Relaxed structures: F-43m BeSe(110) on Pbca HfO2(011)

3 cells of BeSe(110) on 1 of HfO2(011), with [001] along [100]; the film is strained by +2.9% and −2.3% in the plane and +0.5% along its normal. The learned potential PET-MAD placed the film on the substrate, for up to three pairs of terminations. DFT then relaxed up to 6 Å on each side of the interface, with the rest of the substrate held and the rest of the film rigid, and the same atoms of each slab alone.

The interface (30 Be, 32 Hf, 64 O and 30 Se atoms), relaxed in r2SCAN+rVV10:
156
Lattice="5.037 0 0 0 11.2489 0 0 0 50.4" pbc="T T F"
O 0.531 0.666 7.173
O 2.388 6.559 7.313
Hf 1.381 4.963 7.877
O 2.559 3.293 7.96
Hf 4.285 10.659 7.965
O 0.095 3.296 8.078
O 0.124 8.842 8.111
O 2.68 9.297 8.253
O 4.642 5.66 8.52
Hf 3.68 7.471 8.562
Hf 1.297 1.777 8.661
O 3.07 0.688 8.885
Hf 3.849 3.843 9.553
O 2.065 5.073 9.711
O 0.369 11.083 9.654
Hf 1.353 9.248 9.857
O 2.563 7.576 10.338
O 0.026 7.657 10.322
O 0.064 2.301 10.416
O 2.558 2.433 10.594
O 3.097 10.027 10.847
Hf 3.752 0.721 10.906
O 4.475 5.002 11.184
Hf 1.214 6.138 11.252
Hf 3.833 8.391 11.939
O 0.644 9.457 11.93
Hf 1.23 2.569 12.254
O 1.879 4.489 12.367
O 2.506 0.842 12.569
O 5.025 0.785 12.678
O 2.506 6.882 12.786
O 5.025 6.825 12.895
O 4.375 3.171 13.114
Hf 3.749 5.109 13.193
O 3.181 9.522 13.493
Hf 1.288 10.563 13.517
Hf 3.749 1.519 14.257
O 1.856 2.561 14.281
Hf 1.288 6.974 14.581
O 0.662 8.912 14.66
O 0.012 5.258 14.879
O 2.531 5.201 14.988
O 0.012 0.049 15.096
O 2.531 11.241 15.205
O 3.181 7.588 15.424
Hf 3.807 9.525 15.503
O 4.375 2.689 15.803
Hf 1.23 3.731 15.827
Hf 3.807 5.936 16.567
O 0.662 6.977 16.591
Hf 1.23 0.142 16.891
O 1.856 2.079 16.97
O 2.506 9.674 17.189
O 5.025 9.617 17.298
O 2.506 4.465 17.406
O 5.025 4.408 17.515
O 4.375 0.755 17.734
Hf 3.749 2.692 17.813
O 3.181 7.105 18.113
Hf 1.288 8.147 18.137
O 1.856 0.144 18.9
Hf 3.749 10.352 18.877
Hf 1.288 4.558 19.201
O 0.662 6.495 19.28
O 0.012 2.841 19.499
O 2.531 2.785 19.607
O 0.012 8.881 19.716
O 2.535 8.8 19.838
O 3.167 5.18 20.071
Hf 3.814 7.104 20.134
O 4.371 0.254 20.424
Hf 1.22 1.299 20.449
Hf 3.817 3.52 21.195
O 0.652 4.599 21.2
Hf 1.229 8.962 21.521
O 1.861 10.879 21.514
O 5.017 7.217 21.931
O 2.53 7.273 21.865
O 5.032 2.009 22.097
O 2.486 2.094 22.075
Hf 3.718 0.328 22.466
O 4.454 9.638 22.533
O 3.178 4.671 22.777
Hf 1.302 5.729 22.751
Hf 3.725 7.97 23.579
O 1.803 8.934 23.567
O 0.546 4.036 23.793
Hf 1.302 2.068 23.852
O 2.349 0.303 23.989
O 4.898 0.62 24.12
O 0.083 6.546 24.368
O 2.57 6.361 24.519
Hf 3.919 4.718 24.742
Hf 0.931 10.296 24.818
O 2.943 2.99 25.027
O 4.094 9.246 25.184
Be 1.301 6.575 25.471
Be 2.468 2.792 26.533
Be 3.436 9.278 26.577
Se 1.376 0.899 26.721
Se 0.996 4.651 26.672
Se 1.475 8.401 26.733
Se 3.791 2.822 28.428
Se 3.86 6.575 28.445
Be 0.046 0.954 28.462
Se 3.968 10.237 28.47
Be 5.03 4.74 28.608
Be 0.151 8.34 28.626
Se 1.344 0.909 30.293
Be 2.582 2.785 30.307
Se 1.369 4.665 30.328
Be 2.656 6.535 30.289
Be 2.606 10.277 30.3
Se 1.419 8.402 30.372
Be 0.095 0.909 32.138
Se 3.885 2.785 32.138
Be 0.095 4.659 32.138
Se 3.885 6.535 32.138
Be 0.095 8.408 32.138
Se 3.885 10.284 32.138
Se 1.367 0.91 33.97
Be 2.614 2.784 33.97
Se 1.367 4.66 33.97
Be 2.614 6.534 33.97
Se 1.367 8.41 33.97
Be 2.614 10.283 33.97
Be 0.095 0.909 35.802
Se 3.885 2.785 35.802
Be 0.095 4.659 35.802
Se 3.885 6.535 35.802
Be 0.095 8.408 35.802
Se 3.885 10.284 35.802
Se 1.367 0.91 37.635
Be 2.614 2.784 37.635
Se 1.367 4.66 37.635
Be 2.614 6.534 37.635
Se 1.367 8.41 37.635
Be 2.614 10.283 37.635
Be 0.088 0.909 39.441
Be 0.088 4.659 39.441
Be 0.088 8.408 39.441
Se 3.876 2.784 39.464
Se 3.876 6.534 39.464
Se 3.876 10.283 39.464
Se 1.367 0.908 41.278
Be 2.622 2.783 41.341
Se 1.367 4.658 41.278
Be 2.622 6.533 41.341
Se 1.367 8.408 41.278
Be 2.622 10.283 41.341
Be 4.76 0.907 42.694
Be 4.76 4.657 42.694
Be 4.76 8.406 42.694
Se 3.796 2.782 43.228
Se 3.796 6.531 43.228
Se 3.796 10.281 43.228

The strained slab of F-43m BeSe(110) alone (30 Be and 30 Se atoms), relaxed in r2SCAN+rVV10:
60
Lattice="5.037 0 0 0 11.2489 0 0 0 30.24" pbc="T T F"
Se 1.261 0.92 6.778
Se 1.261 4.669 6.78
Se 1.261 8.418 6.778
Be 2.228 2.795 7.314
Be 2.228 6.544 7.313
Be 2.226 10.293 7.313
Be 0.086 0.92 8.665
Se 3.868 2.794 8.73
Be 0.085 4.669 8.665
Se 3.868 6.544 8.73
Be 0.086 8.419 8.665
Se 3.868 10.294 8.729
Se 1.341 0.92 10.541
Se 1.341 4.669 10.54
Se 1.341 8.419 10.54
Be 2.591 2.795 10.567
Be 2.591 6.544 10.567
Be 2.591 10.294 10.566
Be 0.08 0.92 12.372
Se 3.871 2.796 12.372
Be 0.08 4.67 12.372
Se 3.871 6.546 12.372
Be 0.08 8.419 12.372
Se 3.871 10.296 12.372
Se 1.352 0.921 14.204
Be 2.599 2.795 14.204
Se 1.352 4.671 14.204
Be 2.599 6.545 14.204
Se 1.352 8.421 14.204
Be 2.599 10.294 14.204
Be 0.08 0.92 16.037
Se 3.871 2.796 16.037
Be 0.08 4.67 16.037
Se 3.871 6.546 16.037
Be 0.08 8.419 16.037
Se 3.871 10.296 16.037
Se 1.352 0.921 17.869
Be 2.599 2.795 17.869
Se 1.352 4.671 17.869
Be 2.599 6.545 17.869
Se 1.352 8.421 17.869
Be 2.599 10.294 17.869
Be 0.073 0.92 19.675
Se 3.861 2.795 19.699
Be 0.073 4.67 19.675
Se 3.861 6.545 19.699
Be 0.073 8.419 19.675
Se 3.861 10.294 19.699
Se 1.352 0.92 21.512
Se 1.352 4.669 21.512
Se 1.352 8.419 21.512
Be 2.608 2.794 21.575
Be 2.608 6.544 21.575
Be 2.608 10.294 21.575
Be 4.746 0.918 22.929
Be 4.746 4.668 22.929
Be 4.746 8.418 22.929
Se 3.781 2.793 23.462
Se 3.781 6.543 23.462
Se 3.781 10.292 23.462
